Relaxed structures from a DFT study of the reaction Ni* + NbCl5(g) → [1 Nb in Ni's place, with 3 Cl adsorbed]* + NiCl2(g) at a top Ni atom (originally bonded to 5 O) on bare NiO(100)

They can include metastable forms and reference structures, such as a clean host or a free molecule. Learned potentials proposed many of the starting structures, and made any amorphous part.

A slab (Cl3NbNi79O80, net moment 2 μB), relaxed in r2SCAN+rVV10 with the first 64 atoms held:
163
Lattice="11.7531 0 0 2.9383 11.7208 0 0 0 27.5" pbc="T T F"
O 0 0.001 6
O 2.938 0.001 6
O 5.876 0.001 6
O 8.815 0.001 6
Ni 1.469 1.471 6.013
Ni 4.407 1.471 6.012
Ni 7.346 1.471 6.012
Ni 10.284 1.471 6.012
O 2.938 2.932 6
O 5.876 2.932 6
O 8.815 2.932 6
O 11.753 2.932 6
Ni 1.469 4.401 6.013
Ni 4.407 4.401 6.013
Ni 7.346 4.401 6.013
Ni 10.284 4.401 6.013
O 2.938 5.862 6
O 5.876 5.862 6
O 8.815 5.862 6
O 11.753 5.862 6
Ni 4.407 7.331 6.013
Ni 7.346 7.331 6.013
Ni 10.284 7.331 6.013
Ni 13.222 7.331 6.013
O 2.938 8.792 6
O 5.877 8.792 6
O 8.815 8.792 6
O 11.753 8.792 6
Ni 4.407 10.261 6.013
Ni 7.346 10.261 6.013
Ni 10.284 10.261 6.013
Ni 13.222 10.261 6.013
Ni 2.938 2.915 8.049
Ni 5.877 2.915 8.049
Ni 8.815 2.915 8.049
Ni 11.753 2.915 8.049
Ni 2.938 5.845 8.049
Ni 5.877 5.845 8.049
Ni 8.815 5.845 8.049
Ni 11.753 5.845 8.049
Ni 2.938 8.775 8.049
Ni 5.877 8.775 8.049
Ni 8.815 8.775 8.049
Ni 11.753 8.775 8.049
Ni 2.938 11.705 8.049
Ni 5.876 11.705 8.049
Ni 8.815 11.705 8.049
Ni 11.753 11.705 8.049
O 1.469 1.448 8.062
O 4.407 1.448 8.061
O 7.346 1.448 8.061
O 10.284 1.448 8.062
O 1.469 4.378 8.062
O 4.407 4.378 8.062
O 7.346 4.378 8.062
O 10.284 4.378 8.062
O 4.407 7.308 8.062
O 7.346 7.308 8.062
O 10.284 7.308 8.062
O 13.222 7.308 8.062
O 4.407 10.238 8.062
O 7.346 10.238 8.062
O 10.284 10.238 8.062
O 13.222 10.238 8.062
Ni 1.463 1.444 10.14
Ni 4.404 1.444 10.133
Ni 7.352 1.435 10.133
Ni 10.287 1.44 10.141
O 2.934 2.907 10.139
O 5.878 2.904 10.129
O 8.815 2.904 10.131
O 11.755 2.907 10.14
Ni 1.465 4.373 10.149
Ni 4.405 4.363 10.13
Ni 7.348 4.364 10.123
Ni 10.288 4.371 10.136
O 2.955 5.825 10.127
O 5.874 5.838 10.126
O 8.809 5.834 10.121
O 11.747 5.825 10.125
Ni 4.404 7.3 10.125
Ni 7.349 7.302 10.121
Ni 10.287 7.302 10.12
Ni 13.22 7.301 10.11
O 2.954 8.776 10.131
O 5.873 8.766 10.128
O 8.809 8.771 10.121
O 11.748 8.777 10.127
Ni 4.403 10.24 10.133
Ni 7.345 10.239 10.124
Ni 10.29 10.232 10.136
Ni 13.221 10.231 10.15
O 2.937 11.696 10.141
O 5.875 11.7 10.131
O 8.813 11.699 10.13
O 11.758 11.696 10.139
O 13.248 7.291 12.09
O 1.465 1.436 12.215
O 4.406 1.44 12.205
O 7.35 1.43 12.204
O 10.286 1.433 12.214
Ni 2.923 2.913 12.231
Ni 5.88 2.885 12.203
Ni 8.824 2.89 12.212
Ni 11.756 2.916 12.234
O 4.413 4.373 12.205
O 7.339 4.36 12.196
O 10.279 4.37 12.203
Ni 2.905 5.844 12.194
Ni 5.883 5.816 12.178
Ni 8.813 5.817 12.191
Ni 11.779 5.87 12.224
O 7.336 7.297 12.188
O 10.256 7.296 12.161
Ni 2.907 8.739 12.199
Ni 11.783 8.715 12.223
Ni 5.881 8.768 12.182
Ni 8.813 8.771 12.189
O 4.41 10.217 12.215
O 7.333 10.232 12.197
O 10.28 10.223 12.204
Ni 5.871 11.705 12.207
Ni 8.819 11.691 12.208
Ni 11.765 11.667 12.234
Ni 14.678 11.681 12.238
O 1.473 4.377 12.258
O 4.431 7.291 12.271
O 13.231 10.208 12.257
Ni 4.432 4.259 14.243
Ni 7.365 4.312 14.238
O 3.131 5.845 14.236
O 8.77 5.799 14.245
O 5.871 5.872 14.24
O 11.636 5.86 14.21
Ni 7.385 7.277 14.233
Ni 10.18 7.277 14.186
O 3.123 8.718 14.244
O 5.868 8.698 14.243
O 11.628 8.708 14.213
O 8.765 8.762 14.244
Ni 7.356 10.238 14.241
Ni 4.404 1.419 14.257
Ni 7.359 1.396 14.255
Ni 10.289 1.402 14.269
Ni 1.456 1.461 14.27
O 2.942 2.893 14.273
O 5.895 2.879 14.261
O 8.814 2.876 14.261
O 11.742 2.898 14.269
Ni 10.276 4.343 14.26
Ni 10.272 10.208 14.261
Ni 4.426 10.309 14.257
O 2.943 11.681 14.279
O 5.885 11.686 14.264
O 8.808 11.68 14.259
O 11.75 11.668 14.268
Ni 1.421 4.443 14.42
Ni 13.176 10.137 14.42
Nb 4.351 7.283 14.51
Ni 12.56 7.291 15.336
Cl 1.361 5.391 16.6
Cl 13.112 9.2 16.6
Cl 4.554 7.283 16.805

A slab (Cl3NbNi79O80, net moment 2 μB), relaxed in r2SCAN+rVV10 with the first 64 atoms held:
163
Lattice="11.7531 0 0 2.9383 11.7208 0 0 0 27.5" pbc="T T F"
O 0 0.001 6
O 2.938 0.001 6
O 5.876 0.001 6
O 8.815 0.001 6
Ni 1.469 1.471 6.013
Ni 4.407 1.471 6.012
Ni 7.346 1.471 6.012
Ni 10.284 1.471 6.012
O 2.938 2.932 6
O 5.876 2.932 6
O 8.815 2.932 6
O 11.753 2.932 6
Ni 1.469 4.401 6.013
Ni 4.407 4.401 6.013
Ni 7.346 4.401 6.013
Ni 10.284 4.401 6.013
O 2.938 5.862 6
O 5.876 5.862 6
O 8.815 5.862 6
O 11.753 5.862 6
Ni 4.407 7.331 6.013
Ni 7.346 7.331 6.013
Ni 10.284 7.331 6.013
Ni 13.222 7.331 6.013
O 2.938 8.792 6
O 5.877 8.792 6
O 8.815 8.792 6
O 11.753 8.792 6
Ni 4.407 10.261 6.013
Ni 7.346 10.261 6.013
Ni 10.284 10.261 6.013
Ni 13.222 10.261 6.013
Ni 2.938 2.915 8.049
Ni 5.877 2.915 8.049
Ni 8.815 2.915 8.049
Ni 11.753 2.915 8.049
Ni 2.938 5.845 8.049
Ni 5.877 5.845 8.049
Ni 8.815 5.845 8.049
Ni 11.753 5.845 8.049
Ni 2.938 8.775 8.049
Ni 5.877 8.775 8.049
Ni 8.815 8.775 8.049
Ni 11.753 8.775 8.049
Ni 2.938 11.705 8.049
Ni 5.876 11.705 8.049
Ni 8.815 11.705 8.049
Ni 11.753 11.705 8.049
O 1.469 1.448 8.062
O 4.407 1.448 8.061
O 7.346 1.448 8.061
O 10.284 1.448 8.062
O 1.469 4.378 8.062
O 4.407 4.378 8.062
O 7.346 4.378 8.062
O 10.284 4.378 8.062
O 4.407 7.308 8.062
O 7.346 7.308 8.062
O 10.284 7.308 8.062
O 13.222 7.308 8.062
O 4.407 10.238 8.062
O 7.346 10.238 8.062
O 10.284 10.238 8.062
O 13.222 10.238 8.062
Ni 1.463 1.444 10.129
Ni 4.409 1.443 10.127
Ni 7.348 1.433 10.132
Ni 10.287 1.436 10.138
O 2.939 2.908 10.128
O 5.883 2.908 10.124
O 8.812 2.898 10.127
O 11.748 2.906 10.128
Ni 1.465 4.366 10.134
Ni 4.408 4.364 10.122
Ni 7.349 4.368 10.124
Ni 10.28 4.368 10.122
O 2.937 5.84 10.124
O 5.874 5.841 10.126
O 8.811 5.837 10.123
O 11.757 5.841 10.114
Ni 4.405 7.304 10.127
Ni 7.352 7.306 10.124
Ni 10.282 7.311 10.127
Ni 13.219 7.31 10.143
O 5.872 8.769 10.124
O 8.813 8.772 10.13
O 11.759 8.771 10.142
Ni 4.401 10.236 10.144
Ni 7.351 10.238 10.136
Ni 10.287 10.23 10.141
Ni 13.225 10.23 10.145
O 2.936 11.691 10.142
O 5.873 11.694 10.116
O 8.819 11.696 10.135
O 11.758 11.691 10.138
O 2.941 8.765 10.153
O 7.35 1.425 12.204
O 10.287 1.422 12.212
O 1.451 1.452 12.187
O 4.421 1.457 12.185
Ni 2.926 2.909 12.215
Ni 5.886 2.89 12.198
Ni 8.816 2.883 12.207
Ni 11.75 2.911 12.218
O 10.256 4.35 12.175
O 1.47 4.362 12.218
O 4.422 4.37 12.188
O 7.341 4.367 12.197
Ni 2.923 5.818 12.164
Ni 5.88 5.825 12.179
Ni 8.816 5.828 12.196
Ni 11.743 5.826 12.158
O 7.339 7.289 12.192
O 10.263 7.315 12.185
Ni 11.763 8.745 12.245
Ni 2.944 8.75 12.24
Ni 5.884 8.777 12.168
Ni 8.806 8.781 12.223
O 7.348 10.224 12.222
O 10.295 10.224 12.217
O 13.244 10.206 12.24
Ni 2.954 11.681 12.245
Ni 5.876 11.698 12.164
Ni 8.808 11.682 12.23
Ni 11.761 11.678 12.224
O 4.409 7.291 12.257
O 13.241 7.306 12.252
O 4.393 10.204 12.254
O 2.941 0.086 14.105
O 11.628 5.812 14.098
Ni 4.411 1.438 14.243
Ni 1.466 1.474 14.243
Ni 4.417 4.27 14.23
Ni 7.367 4.314 14.24
Ni 10.265 4.337 14.235
O 5.848 5.847 14.243
O 8.786 5.802 14.246
O 3.099 5.875 14.16
Ni 7.421 7.279 14.238
Ni 10.257 7.285 14.238
O 5.82 8.595 14.163
Ni 7.353 1.399 14.259
Ni 10.295 1.414 14.268
O 2.932 2.927 14.257
O 5.895 2.89 14.256
O 8.808 2.868 14.257
O 11.732 2.89 14.262
O 11.771 8.74 14.294
O 8.802 8.755 14.27
Ni 10.274 10.202 14.273
Ni 13.223 10.212 14.283
O 2.949 11.664 14.295
O 8.827 11.691 14.267
O 11.768 11.66 14.27
Ni 1.399 4.406 14.415
Ni 13.089 7.142 14.449
O 3.027 8.664 14.381
Ni 7.305 10.3 14.427
Ni 4.547 10.359 14.447
Nb 4.407 7.288 14.561
Cl 13.112 5.665 16.458
Cl 6.082 10.325 16.465
Cl 4.582 7.117 16.829

A slab (Cl3NbNi79O80, net moment 2 μB), relaxed in r2SCAN+rVV10 with the first 64 atoms held:
163
Lattice="11.7531 0 0 2.9383 11.7208 0 0 0 27.5" pbc="T T F"
O 0 0.001 6
O 2.938 0.001 6
O 5.876 0.001 6
O 8.815 0.001 6
Ni 1.469 1.471 6.013
Ni 4.407 1.471 6.012
Ni 7.346 1.471 6.012
Ni 10.284 1.471 6.012
O 2.938 2.932 6
O 5.876 2.932 6
O 8.815 2.932 6
O 11.753 2.932 6
Ni 1.469 4.401 6.013
Ni 4.407 4.401 6.013
Ni 7.346 4.401 6.013
Ni 10.284 4.401 6.013
O 2.938 5.862 6
O 5.876 5.862 6
O 8.815 5.862 6
O 11.753 5.862 6
Ni 4.407 7.331 6.013
Ni 7.346 7.331 6.013
Ni 10.284 7.331 6.013
Ni 13.222 7.331 6.013
O 2.938 8.792 6
O 5.877 8.792 6
O 8.815 8.792 6
O 11.753 8.792 6
Ni 4.407 10.261 6.013
Ni 7.346 10.261 6.013
Ni 10.284 10.261 6.013
Ni 13.222 10.261 6.013
Ni 2.938 2.915 8.049
Ni 5.877 2.915 8.049
Ni 8.815 2.915 8.049
Ni 11.753 2.915 8.049
Ni 2.938 5.845 8.049
Ni 5.877 5.845 8.049
Ni 8.815 5.845 8.049
Ni 11.753 5.845 8.049
Ni 2.938 8.775 8.049
Ni 5.877 8.775 8.049
Ni 8.815 8.775 8.049
Ni 11.753 8.775 8.049
Ni 2.938 11.705 8.049
Ni 5.876 11.705 8.049
Ni 8.815 11.705 8.049
Ni 11.753 11.705 8.049
O 1.469 1.448 8.062
O 4.407 1.448 8.061
O 7.346 1.448 8.061
O 10.284 1.448 8.062
O 1.469 4.378 8.062
O 4.407 4.378 8.062
O 7.346 4.378 8.062
O 10.284 4.378 8.062
O 4.407 7.308 8.062
O 7.346 7.308 8.062
O 10.284 7.308 8.062
O 13.222 7.308 8.062
O 4.407 10.238 8.062
O 7.346 10.238 8.062
O 10.284 10.238 8.062
O 13.222 10.238 8.062
Ni 1.468 1.442 10.13
Ni 4.409 1.44 10.13
Ni 7.346 1.44 10.13
Ni 10.284 1.442 10.131
O 2.942 2.908 10.127
O 5.878 2.911 10.129
O 8.812 2.909 10.129
O 11.75 2.907 10.127
Ni 1.466 4.367 10.139
Ni 4.408 4.366 10.13
Ni 7.347 4.371 10.131
Ni 10.283 4.372 10.131
O 2.941 5.839 10.13
O 5.874 5.84 10.135
O 8.809 5.837 10.129
O 11.757 5.838 10.127
Ni 4.407 7.301 10.132
Ni 7.349 7.304 10.132
Ni 10.284 7.302 10.129
Ni 13.218 7.3 10.132
O 2.941 8.763 10.14
O 5.873 8.765 10.131
O 8.812 8.765 10.125
O 11.759 8.766 10.13
Ni 4.407 10.236 10.133
Ni 7.349 10.237 10.139
Ni 10.285 10.232 10.131
Ni 13.222 10.233 10.132
O 2.938 11.692 10.13
O 5.873 11.695 10.127
O 8.818 11.697 10.126
O 11.756 11.694 10.129
O 1.459 1.43 12.191
O 4.417 1.438 12.191
O 7.351 1.442 12.194
O 10.277 1.426 12.193
Ni 2.93 2.894 12.205
Ni 5.877 2.892 12.21
Ni 8.816 2.899 12.21
Ni 11.753 2.904 12.208
O 1.476 4.365 12.223
O 4.419 4.379 12.217
O 7.331 4.38 12.21
O 10.269 4.365 12.199
Ni 2.928 5.811 12.183
Ni 5.874 5.83 12.199
Ni 8.816 5.831 12.213
Ni 11.754 5.814 12.205
O 7.329 7.288 12.22
O 10.285 7.295 12.184
O 13.238 7.302 12.224
Ni 2.941 8.752 12.204
Ni 5.888 8.771 12.186
Ni 8.816 8.772 12.202
Ni 11.752 8.758 12.213
O 4.397 10.208 12.224
O 7.341 10.221 12.221
O 10.299 10.225 12.199
O 13.238 10.211 12.212
Ni 2.938 11.693 12.213
Ni 5.886 11.691 12.207
Ni 8.814 11.682 12.211
Ni 11.752 11.689 12.21
O 4.406 7.29 12.267
O 2.908 -0.001 14.209
O 2.967 2.85 14.208
O 11.712 2.855 14.218
O 11.704 5.84 14.205
O 3.043 5.92 14.214
Ni 10.28 7.279 14.243
O 5.773 8.651 14.214
O 8.859 8.726 14.204
O 8.857 11.71 14.221
Ni 1.465 1.45 14.259
Ni 4.411 1.393 14.261
Ni 7.352 1.416 14.251
Ni 10.28 1.421 14.253
O 5.887 2.904 14.258
O 8.81 2.886 14.255
Ni 4.381 4.251 14.265
Ni 7.369 4.32 14.251
Ni 10.292 4.343 14.266
O 8.786 5.805 14.26
O 5.813 5.884 14.299
Ni 13.127 7.239 14.277
Ni 7.437 7.318 14.274
O 3.003 8.684 14.306
O 11.781 8.757 14.259
Ni 10.274 10.214 14.266
Ni 13.199 10.237 14.256
Ni 4.438 10.313 14.28
O 2.928 11.658 14.261
O 11.758 11.673 14.254
Ni 1.421 4.298 14.438
Ni 7.391 10.27 14.435
Nb 4.407 7.284 14.597
Cl 1.57 4.532 16.633
Cl 7.22 10.076 16.634
Cl 4.417 7.28 16.871

A slab (Cl3NbNi79O80, net moment 2 μB), relaxed in r2SCAN+rVV10 with the first 64 atoms held:
163
Lattice="11.7531 0 0 2.9383 11.7208 0 0 0 27.5" pbc="T T F"
O 0 0.001 6
O 2.938 0.001 6
O 5.876 0.001 6
O 8.815 0.001 6
Ni 1.469 1.471 6.013
Ni 4.407 1.471 6.012
Ni 7.346 1.471 6.012
Ni 10.284 1.471 6.012
O 2.938 2.932 6
O 5.876 2.932 6
O 8.815 2.932 6
O 11.753 2.932 6
Ni 1.469 4.401 6.013
Ni 4.407 4.401 6.013
Ni 7.346 4.401 6.013
Ni 10.284 4.401 6.013
O 2.938 5.862 6
O 5.876 5.862 6
O 8.815 5.862 6
O 11.753 5.862 6
Ni 4.407 7.331 6.013
Ni 7.346 7.331 6.013
Ni 10.284 7.331 6.013
Ni 13.222 7.331 6.013
O 2.938 8.792 6
O 5.877 8.792 6
O 8.815 8.792 6
O 11.753 8.792 6
Ni 4.407 10.261 6.013
Ni 7.346 10.261 6.013
Ni 10.284 10.261 6.013
Ni 13.222 10.261 6.013
Ni 2.938 2.915 8.049
Ni 5.877 2.915 8.049
Ni 8.815 2.915 8.049
Ni 11.753 2.915 8.049
Ni 2.938 5.845 8.049
Ni 5.877 5.845 8.049
Ni 8.815 5.845 8.049
Ni 11.753 5.845 8.049
Ni 2.938 8.775 8.049
Ni 5.877 8.775 8.049
Ni 8.815 8.775 8.049
Ni 11.753 8.775 8.049
Ni 2.938 11.705 8.049
Ni 5.876 11.705 8.049
Ni 8.815 11.705 8.049
Ni 11.753 11.705 8.049
O 1.469 1.448 8.062
O 4.407 1.448 8.061
O 7.346 1.448 8.061
O 10.284 1.448 8.062
O 1.469 4.378 8.062
O 4.407 4.378 8.062
O 7.346 4.378 8.062
O 10.284 4.378 8.062
O 4.407 7.308 8.062
O 7.346 7.308 8.062
O 10.284 7.308 8.062
O 13.222 7.308 8.062
O 4.407 10.238 8.062
O 7.346 10.238 8.062
O 10.284 10.238 8.062
O 13.222 10.238 8.062
Ni 1.468 1.442 10.13
Ni 4.409 1.44 10.13
Ni 7.346 1.44 10.13
Ni 10.284 1.442 10.13
O 2.942 2.909 10.128
O 5.877 2.911 10.13
O 8.812 2.909 10.129
O 11.75 2.906 10.126
Ni 1.466 4.367 10.139
Ni 4.408 4.366 10.13
Ni 7.347 4.371 10.131
Ni 10.283 4.373 10.13
O 2.941 5.84 10.131
O 5.874 5.84 10.137
O 8.809 5.838 10.132
O 11.757 5.838 10.127
Ni 4.407 7.301 10.131
Ni 7.349 7.303 10.131
Ni 10.284 7.302 10.129
Ni 13.218 7.301 10.132
O 2.941 8.763 10.138
O 5.873 8.764 10.132
O 8.813 8.766 10.125
O 11.759 8.766 10.131
Ni 4.407 10.237 10.133
Ni 7.348 10.237 10.139
Ni 10.285 10.232 10.13
Ni 13.222 10.233 10.132
O 2.937 11.692 10.13
O 5.873 11.695 10.128
O 8.819 11.697 10.127
O 11.756 11.694 10.129
O 1.46 1.429 12.19
O 4.419 1.437 12.191
O 7.352 1.443 12.193
O 10.277 1.427 12.193
Ni 2.93 2.894 12.204
Ni 5.878 2.892 12.21
Ni 8.816 2.899 12.21
Ni 11.753 2.904 12.208
O 1.475 4.364 12.221
O 4.418 4.38 12.217
O 7.332 4.379 12.21
O 10.269 4.365 12.199
Ni 2.928 5.811 12.183
Ni 5.874 5.83 12.2
Ni 8.816 5.831 12.213
Ni 11.754 5.814 12.206
O 7.328 7.288 12.221
O 10.286 7.295 12.183
O 13.239 7.301 12.222
Ni 2.941 8.754 12.204
Ni 5.888 8.771 12.187
Ni 8.816 8.772 12.201
Ni 11.752 8.758 12.212
O 4.397 10.208 12.222
O 7.34 10.219 12.22
O 10.299 10.226 12.198
O 13.237 10.212 12.211
Ni 2.938 11.694 12.212
Ni 5.886 11.691 12.208
Ni 8.814 11.682 12.211
Ni 11.752 11.689 12.21
O 4.406 7.291 12.267
O 2.968 2.848 14.206
O 11.71 2.853 14.217
O 11.705 5.839 14.207
O 3.041 5.919 14.214
Ni 10.282 7.279 14.243
O 5.772 8.65 14.215
O 8.86 8.724 14.202
O 5.847 11.718 14.21
O 8.858 11.711 14.22
Ni 4.41 1.393 14.26
Ni 7.351 1.416 14.251
Ni 10.281 1.42 14.253
Ni 1.465 1.451 14.26
O 5.888 2.906 14.257
O 8.811 2.887 14.254
Ni 4.379 4.249 14.266
Ni 7.37 4.32 14.251
Ni 10.294 4.343 14.266
O 8.786 5.806 14.258
O 5.811 5.886 14.301
Ni 13.128 7.242 14.275
Ni 7.438 7.32 14.276
O 3 8.686 14.304
O 11.78 8.758 14.258
Ni 10.274 10.214 14.266
Ni 13.2 10.236 14.256
Ni 4.436 10.312 14.279
O 2.928 11.659 14.26
O 11.758 11.674 14.253
Ni 1.421 4.299 14.437
Ni 7.392 10.271 14.436
Nb 4.407 7.283 14.596
Cl 1.577 4.498 16.635
Cl 7.23 10.065 16.633
Cl 4.407 7.28 16.87
